Relaxed structures: P-3m1 CaZn2P2(10-11) on P-4m2 Si3Ge(110) [diamond structure (100)]

3 cells of CaZn2P2(10-11) on 3 of Si3Ge(110), with [11-2-3] along [1-1-1]; the film is strained by +2.9% and −4.3% in the plane and +0.7% along its normal. The learned potential PET-MAD placed the film on the substrate, for up to three pairs of terminations. DFT then relaxed up to 6 Å on each side of the interface, with the rest of the substrate held and the rest of the film rigid, and the same atoms of each slab alone.

The strained slab of P-3m1 CaZn2P2(10-11) alone (24 Ca, 48 P and 48 Zn atoms), relaxed in r2SCAN+rVV10:
120
Lattice="5.4703 5.496 0 -10.9406 5.496 0 0 0 35.84" pbc="T T F"
Zn -0.87 4.239 6.581
Zn -4.517 6.071 6.581
Zn -8.164 7.903 6.581
P 1.494 4.343 6.749
P -2.153 6.175 6.749
P -5.8 8.007 6.749
Ca 4.299 5.181 7.051
Ca 0.653 7.013 7.051
Ca -2.994 8.845 7.051
P -2.01 2.349 7.238
P -5.656 4.181 7.238
P -9.303 6.013 7.238
Zn 0.315 2.348 8.081
Zn -3.332 4.18 8.081
Zn -6.979 6.012 8.081
Zn 1.693 4.638 9.168
Zn -1.954 6.47 9.168
Zn -5.601 8.302 9.168
P 4.042 4.708 9.899
P 0.395 6.54 9.899
P -3.252 8.372 9.899
Ca -2.259 1.919 10.158
Ca -5.906 3.751 10.158
Ca -9.553 5.583 10.158
P 0.558 2.803 10.414
P -3.089 4.635 10.414
P -6.735 6.467 10.414
Zn -0.752 4.699 11.109
Zn -4.399 6.531 11.109
Zn -8.045 8.363 11.109
Zn 4.228 5.059 12.298
Zn 0.581 6.891 12.298
Zn -3.066 8.723 12.298
P -2.538 1.453 13.017
P -6.185 3.285 13.017
P -9.832 5.117 13.017
Ca 0.278 2.33 13.255
Ca -3.369 4.162 13.255
Ca -7.016 5.994 13.255
P 3.094 3.204 13.494
P -0.553 5.036 13.494
P -4.2 6.868 13.494
Zn 1.801 5.095 14.212
Zn -1.846 6.927 14.212
Zn -5.493 8.759 14.212
Zn -2.312 1.805 15.408
Zn -5.958 3.637 15.408
Zn -9.605 5.469 15.408
P 0.04 1.863 16.126
P -3.607 3.696 16.126
P -7.254 5.527 16.126
Ca -0.791 4.572 16.364
Ca -4.438 6.404 16.364
Ca -8.085 8.236 16.364
P 2.024 5.447 16.603
P -1.622 7.279 16.603
P -5.269 9.111 16.603
Zn 4.378 5.505 17.322
Zn 0.732 7.337 17.322
Zn -2.915 9.169 17.322
Zn 0.266 2.215 18.517
Zn -3.381 4.047 18.517
Zn -7.028 5.879 18.517
P -1.029 4.106 19.236
P -4.676 5.938 19.236
P -8.323 7.77 19.236
Ca 1.787 4.982 19.474
Ca -1.86 6.814 19.474
Ca -5.507 8.646 19.474
P 4.602 5.857 19.713
P 0.955 7.689 19.713
P -2.692 9.521 19.713
Zn -2.161 2.252 20.431
Zn -5.808 4.083 20.431
Zn -9.455 5.915 20.431
Zn -0.803 4.457 21.627
Zn -4.45 6.289 21.627
Zn -8.097 8.121 21.627
P 1.548 4.516 22.346
P -2.099 6.348 22.346
P -5.745 8.18 22.346
Ca 4.364 5.392 22.584
Ca 0.718 7.224 22.584
Ca -2.929 9.056 22.584
P -1.937 2.603 22.822
P -5.584 4.435 22.822
P -9.231 6.267 22.822
Zn 0.417 2.662 23.541
Zn -3.23 4.494 23.541
Zn -6.877 6.326 23.541
Zn 1.775 4.867 24.736
Zn -1.872 6.699 24.736
Zn -5.519 8.531 24.736
P 4.109 4.931 25.411
P 0.462 6.763 25.411
P -3.185 8.595 25.411
Ca -2.204 2.146 25.682
Ca -5.851 3.978 25.682
Ca -9.498 5.81 25.682
P 0.616 3.028 25.934
P -3.031 4.86 25.934
P -6.678 6.692 25.934
Zn 2.971 3.1 26.658
Zn -0.676 4.933 26.658
Zn -4.323 6.764 26.658
Zn 4.329 5.374 27.749
Zn 0.682 7.206 27.749
Zn -2.965 9.038 27.749
P -2.452 1.715 28.585
P -6.099 3.547 28.585
P -9.746 5.379 28.585
Ca 0.345 2.54 28.785
Ca -3.302 4.372 28.785
Ca -6.948 6.204 28.785
P 3.168 3.402 29.082
P -0.479 5.234 29.082
P -4.125 7.066 29.082
Zn 1.879 5.326 29.265
Zn -1.768 7.158 29.265
Zn -5.415 8.99 29.265
